Relaxed structures from a DFT study of these cases:
- Fe on Ni's site in NiAl (Pm-3m)
- Fe on Al's site in NiAl (Pm-3m)

They can include metastable forms and reference structures, such as a clean host or a free molecule. Learned potentials proposed many of the starting structures, and made any amorphous part.

A periodic cell (Al108FeNi107, net moment 1.8 μB), relaxed in r2SCAN:
216
Lattice="8.5921 8.5921 8.5921 -8.5921 8.5921 -8.5921 -8.5921 -8.5921 8.5921" pbc="T T T"
Al -7.164 7.164 -7.164
Ni -8.592 5.72 -5.72
Ni -5.732 5.732 -5.732
Ni -5.72 8.592 -5.72
Al -10.026 4.294 -4.294
Al -7.158 4.294 -4.294
Al -4.296 4.296 -4.296
Al -7.158 7.158 -4.295
Al -4.294 7.158 -4.294
Al -4.294 10.026 -4.294
Ni -11.456 2.864 -2.864
Ni -8.592 2.863 -2.863
Ni -5.728 2.864 -2.864
Ni -2.86 2.86 -2.86
Ni -8.592 5.726 -2.864
Ni -5.729 5.729 -2.864
Ni -2.864 5.728 -2.864
Ni -5.726 8.592 -2.864
Ni -2.863 8.592 -2.863
Ni -2.864 11.456 -2.864
Al -12.888 1.435 -1.435
Al -10.025 1.43 -1.43
Al -7.159 1.43 -1.43
Al -4.297 1.435 -1.435
Al -1.428 1.428 -1.428
Al -10.024 4.296 -1.432
Al -7.16 4.296 -1.432
Al -4.298 4.298 -1.434
Al -1.435 4.297 -1.435
Al -7.162 7.162 -1.433
Al -4.296 7.16 -1.432
Al -1.43 7.159 -1.43
Al -4.296 10.024 -1.432
Al -1.43 10.025 -1.43
Al -1.435 12.888 -1.435
Ni -14.305 0 0
Ni -11.475 0 0
Ni -8.592 0 0
Ni -5.71 0 0
Ni -2.879 0 0
Fe 0 0 0
Ni -11.456 2.866 0
Ni -8.592 2.863 0
Ni -5.729 2.866 0
Ni -2.872 2.872 0
Ni 0 2.879 0
Ni -8.592 5.729 0
Ni -5.73 5.73 0
Ni -2.866 5.729 0
Ni 0 5.71 0
Ni -5.729 8.592 0
Ni -2.863 8.592 0
Ni 0 8.592 0
Ni -2.866 11.456 0
Ni 0 11.475 0
Ni 0 14.305 0
Al -12.888 -1.435 1.435
Al -10.025 -1.43 1.43
Al -7.159 -1.43 1.43
Al -4.297 -1.435 1.435
Al -1.428 -1.428 1.428
Al -12.888 1.435 1.435
Al -10.025 1.43 1.43
Al -7.159 1.43 1.43
Al -4.297 1.435 1.435
Al -1.428 1.428 1.428
Al 1.428 1.428 1.428
Al -10.024 4.296 1.432
Al -7.16 4.296 1.432
Al -4.298 4.298 1.434
Al -1.435 4.297 1.435
Al 1.435 4.297 1.435
Al -7.162 7.162 1.433
Al -4.296 7.16 1.432
Al -1.43 7.159 1.43
Al 1.43 7.159 1.43
Al -4.296 10.024 1.432
Al -1.43 10.025 1.43
Al 1.43 10.025 1.43
Al -1.435 12.888 1.435
Al 1.435 12.888 1.435
Ni -11.456 -2.864 2.864
Ni -8.592 -2.863 2.863
Ni -5.728 -2.864 2.864
Ni -2.86 -2.86 2.86
Ni -11.456 0 2.866
Ni -8.592 0 2.863
Ni -5.729 0 2.866
Ni -2.872 0 2.872
Ni 0 0 2.879
Ni -11.456 2.864 2.864
Ni -8.592 2.863 2.863
Ni -5.728 2.864 2.864
Ni -2.86 2.86 2.86
Ni 0 2.872 2.872
Ni 2.86 2.86 2.86
Ni -8.592 5.726 2.864
Ni -5.729 5.729 2.864
Ni -2.864 5.728 2.864
Ni 0 5.729 2.866
Ni 2.864 5.728 2.864
Ni -5.726 8.592 2.864
Ni -2.863 8.592 2.863
Ni 0 8.592 2.863
Ni 2.863 8.592 2.863
Ni -2.864 11.456 2.864
Ni 0 11.456 2.866
Ni 2.864 11.456 2.864
Al -10.026 -4.294 4.294
Al -7.158 -4.294 4.294
Al -4.296 -4.296 4.296
Al -10.024 -1.432 4.296
Al -7.16 -1.432 4.296
Al -4.298 -1.434 4.298
Al -1.435 -1.435 4.297
Al -10.024 1.432 4.296
Al -7.16 1.432 4.296
Al -4.298 1.434 4.298
Al -1.435 1.435 4.297
Al 1.435 1.435 4.297
Al -10.026 4.294 4.294
Al -7.158 4.294 4.294
Al -4.296 4.296 4.296
Al -1.434 4.298 4.298
Al 1.434 4.298 4.298
Al 4.296 4.296 4.296
Al -7.158 7.158 4.295
Al -4.294 7.158 4.294
Al -1.432 7.16 4.296
Al 1.432 7.16 4.296
Al 4.294 7.158 4.294
Al -4.294 10.026 4.294
Al -1.432 10.024 4.296
Al 1.432 10.024 4.296
Al 4.294 10.026 4.294
Ni -8.592 -5.72 5.72
Ni -5.732 -5.732 5.732
Ni -8.592 -2.864 5.726
Ni -5.729 -2.864 5.729
Ni -2.864 -2.864 5.728
Ni -8.592 0 5.729
Ni -5.73 0 5.73
Ni -2.866 0 5.729
Ni 0 0 5.71
Ni -8.592 2.864 5.726
Ni -5.729 2.864 5.729
Ni -2.864 2.864 5.728
Ni 0 2.866 5.729
Ni 2.864 2.864 5.728
Ni -8.592 5.72 5.72
Ni -5.732 5.732 5.732
Ni -2.864 5.729 5.729
Ni 0 5.73 5.73
Ni 2.864 5.729 5.729
Ni 5.732 5.732 5.732
Ni -5.72 8.592 5.72
Ni -2.864 8.592 5.726
Ni 0 8.592 5.729
Ni 2.864 8.592 5.726
Ni 5.72 8.592 5.72
Al -7.164 -7.164 7.164
Al -7.158 -4.295 7.158
Al -4.294 -4.294 7.158
Al -7.162 -1.433 7.162
Al -4.296 -1.432 7.16
Al -1.43 -1.43 7.159
Al -7.162 1.433 7.162
Al -4.296 1.432 7.16
Al -1.43 1.43 7.159
Al 1.43 1.43 7.159
Al -7.158 4.295 7.158
Al -4.294 4.294 7.158
Al -1.432 4.296 7.16
Al 1.432 4.296 7.16
Al 4.294 4.294 7.158
Al -7.164 7.164 7.164
Al -4.295 7.158 7.158
Al -1.433 7.162 7.162
Al 1.433 7.162 7.162
Al 4.295 7.158 7.158
Al 7.164 7.164 7.164
Ni -5.72 -5.72 8.592
Ni -5.726 -2.864 8.592
Ni -2.863 -2.863 8.592
Ni -5.729 0 8.592
Ni -2.863 0 8.592
Ni 0 0 8.592
Ni -5.726 2.864 8.592
Ni -2.863 2.863 8.592
Ni 0 2.863 8.592
Ni 2.863 2.863 8.592
Ni -5.72 5.72 8.592
Ni -2.864 5.726 8.592
Ni 0 5.729 8.592
Ni 2.864 5.726 8.592
Ni 5.72 5.72 8.592
Al -4.294 -4.294 10.026
Al -4.296 -1.432 10.024
Al -1.43 -1.43 10.025
Al -4.296 1.432 10.024
Al -1.43 1.43 10.025
Al 1.43 1.43 10.025
Al -4.294 4.294 10.026
Al -1.432 4.296 10.024
Al 1.432 4.296 10.024
Al 4.294 4.294 10.026
Ni -2.864 -2.864 11.456
Ni -2.866 0 11.456
Ni 0 0 11.475
Ni -2.864 2.864 11.456
Ni 0 2.866 11.456
Ni 2.864 2.864 11.456
Al -1.435 -1.435 12.888
Al -1.435 1.435 12.888
Al 1.435 1.435 12.888
Ni 0 0 14.305

A periodic cell (Al107FeNi108, net moment 4 μB), relaxed in r2SCAN:
216
Lattice="8.5921 8.5921 8.5921 -8.5921 8.5921 -8.5921 -8.5921 -8.5921 8.5921" pbc="T T T"
Al -7.16 7.172 -7.16
Ni -8.591 5.729 -5.729
Ni -5.729 5.729 -5.729
Ni -5.731 8.595 -5.731
Al -10.023 4.297 -4.297
Al -7.16 4.296 -4.297
Al -4.297 4.297 -4.297
Al -7.16 7.159 -4.295
Al -4.298 7.162 -4.298
Al -4.295 10.024 -4.295
Ni -11.455 2.865 -2.865
Ni -8.593 2.864 -2.864
Ni -5.728 2.864 -2.864
Ni -2.865 2.865 -2.865
Ni -8.593 5.727 -2.863
Ni -5.727 5.727 -2.863
Ni -2.864 5.728 -2.864
Ni -5.729 8.593 -2.865
Ni -2.863 8.591 -2.863
Ni -2.863 11.457 -2.863
Al -12.887 1.432 -1.433
Al -10.024 1.432 -1.431
Al -7.16 1.432 -1.433
Al -4.296 1.432 -1.431
Al -1.433 1.432 -1.433
Al -10.025 4.295 -1.431
Al -7.16 4.296 -1.432
Al -4.295 4.295 -1.431
Al -1.43 4.294 -1.43
Al -7.16 7.161 -1.432
Al -4.297 7.161 -1.433
Al -1.431 7.16 -1.431
Al -4.297 10.024 -1.432
Al -1.432 10.024 -1.432
Al -1.431 12.889 -1.431
Ni -14.323 0.003 0.003
Ni -11.457 0.001 0.001
Ni -8.591 0 0
Ni -5.729 0 0
Ni -2.864 0.001 0.001
Ni 0.003 0.003 0.003
Ni -11.457 2.863 0.001
Ni -8.591 2.864 0
Ni -5.729 2.864 0
Ni -2.864 2.863 0.001
Ni 0.003 2.861 0.003
Ni -8.593 5.728 0
Ni -5.728 5.728 0
Ni -2.865 5.729 -0.001
Ni 0.001 5.728 0.001
Ni -5.728 8.592 0.001
Ni -2.864 8.592 0
Ni 0 8.593 0
Ni -2.864 11.457 0
Ni 0 11.455 0
Ni 0.001 14.321 0.001
Al -12.887 -1.433 1.432
Al -10.024 -1.431 1.432
Al -7.16 -1.433 1.432
Al -4.296 -1.431 1.432
Al -1.433 -1.433 1.432
Al -12.9 1.432 1.432
Al -10.026 1.432 1.432
Al -7.16 1.432 1.432
Al -4.294 1.432 1.432
Al -1.42 1.432 1.432
Fe 1.432 1.432 1.432
Al -10.024 4.295 1.432
Al -7.16 4.297 1.432
Al -4.296 4.295 1.432
Al -1.433 4.297 1.432
Al 1.432 4.284 1.432
Al -7.16 7.159 1.432
Al -4.296 7.16 1.432
Al -1.431 7.16 1.432
Al 1.432 7.158 1.432
Al -4.295 10.024 1.432
Al -1.433 10.024 1.432
Al 1.432 10.024 1.432
Al -1.431 12.888 1.432
Al 1.432 12.89 1.432
Ni -11.455 -2.865 2.865
Ni -8.593 -2.864 2.864
Ni -5.728 -2.864 2.864
Ni -2.865 -2.865 2.865
Ni -11.457 0.001 2.863
Ni -8.591 0 2.864
Ni -5.729 0 2.864
Ni -2.864 0.001 2.863
Ni 0.003 0.003 2.861
Ni -11.457 2.863 2.863
Ni -8.591 2.864 2.864
Ni -5.729 2.864 2.864
Ni -2.864 2.863 2.863
Ni 0.003 2.861 2.861
Ni 2.861 2.861 2.861
Ni -8.593 5.728 2.864
Ni -5.728 5.728 2.864
Ni -2.865 5.729 2.865
Ni 0.001 5.728 2.863
Ni 2.863 5.728 2.863
Ni -5.728 8.592 2.863
Ni -2.864 8.592 2.864
Ni 0 8.593 2.864
Ni 2.864 8.593 2.864
Ni -2.864 11.457 2.864
Ni 0 11.455 2.864
Ni 2.864 11.455 2.864
Al -10.023 -4.297 4.297
Al -7.16 -4.297 4.296
Al -4.297 -4.297 4.297
Al -10.025 -1.431 4.295
Al -7.16 -1.432 4.296
Al -4.295 -1.431 4.295
Al -1.43 -1.43 4.294
Al -10.024 1.432 4.295
Al -7.16 1.432 4.297
Al -4.296 1.432 4.295
Al -1.433 1.432 4.297
Al 1.432 1.432 4.284
Al -10.025 4.295 4.295
Al -7.16 4.296 4.296
Al -4.295 4.295 4.295
Al -1.43 4.294 4.294
Al 1.432 4.297 4.297
Al 4.294 4.294 4.294
Al -7.16 7.161 4.296
Al -4.297 7.161 4.297
Al -1.431 7.16 4.295
Al 1.432 7.16 4.295
Al 4.295 7.16 4.295
Al -4.297 10.024 4.296
Al -1.432 10.024 4.296
Al 1.432 10.024 4.297
Al 4.296 10.024 4.296
Ni -8.591 -5.729 5.729
Ni -5.729 -5.729 5.729
Ni -8.593 -2.863 5.727
Ni -5.727 -2.863 5.727
Ni -2.864 -2.864 5.728
Ni -8.593 0 5.728
Ni -5.728 0 5.728
Ni -2.865 -0.001 5.729
Ni 0.001 0.001 5.728
Ni -8.593 2.864 5.728
Ni -5.728 2.864 5.728
Ni -2.865 2.865 5.729
Ni 0.001 2.863 5.728
Ni 2.863 2.863 5.728
Ni -8.593 5.727 5.727
Ni -5.727 5.727 5.727
Ni -2.864 5.728 5.728
Ni -0.001 5.729 5.729
Ni 2.865 5.729 5.729
Ni 5.728 5.728 5.728
Ni -5.729 8.593 5.729
Ni -2.863 8.591 5.727
Ni 0 8.592 5.728
Ni 2.864 8.592 5.728
Ni 5.727 8.591 5.727
Al -7.16 -7.16 7.172
Al -7.16 -4.295 7.159
Al -4.298 -4.298 7.162
Al -7.16 -1.432 7.161
Al -4.297 -1.433 7.161
Al -1.431 -1.431 7.16
Al -7.16 1.432 7.159
Al -4.296 1.432 7.16
Al -1.431 1.432 7.16
Al 1.432 1.432 7.158
Al -7.16 4.296 7.161
Al -4.297 4.297 7.161
Al -1.431 4.295 7.16
Al 1.432 4.295 7.16
Al 4.295 4.295 7.16
Al -7.16 7.159 7.159
Al -4.298 7.162 7.162
Al -1.433 7.161 7.161
Al 1.432 7.16 7.16
Al 4.297 7.161 7.161
Al 7.162 7.162 7.162
Ni -5.731 -5.731 8.595
Ni -5.729 -2.865 8.593
Ni -2.863 -2.863 8.591
Ni -5.728 0.001 8.592
Ni -2.864 0 8.592
Ni 0 0 8.593
Ni -5.728 2.863 8.592
Ni -2.864 2.864 8.592
Ni 0 2.864 8.593
Ni 2.864 2.864 8.593
Ni -5.729 5.729 8.593
Ni -2.863 5.727 8.591
Ni 0 5.728 8.592
Ni 2.864 5.728 8.592
Ni 5.727 5.727 8.591
Al -4.295 -4.295 10.024
Al -4.297 -1.432 10.024
Al -1.432 -1.432 10.024
Al -4.295 1.432 10.024
Al -1.433 1.432 10.024
Al 1.432 1.432 10.024
Al -4.297 4.296 10.024
Al -1.432 4.296 10.024
Al 1.432 4.297 10.024
Al 4.296 4.296 10.024
Ni -2.863 -2.863 11.457
Ni -2.864 0 11.457
Ni 0 0 11.455
Ni -2.864 2.864 11.457
Ni 0 2.864 11.455
Ni 2.864 2.864 11.455
Al -1.431 -1.431 12.889
Al -1.431 1.432 12.888
Al 1.432 1.432 12.89
Ni 0.001 0.001 14.321
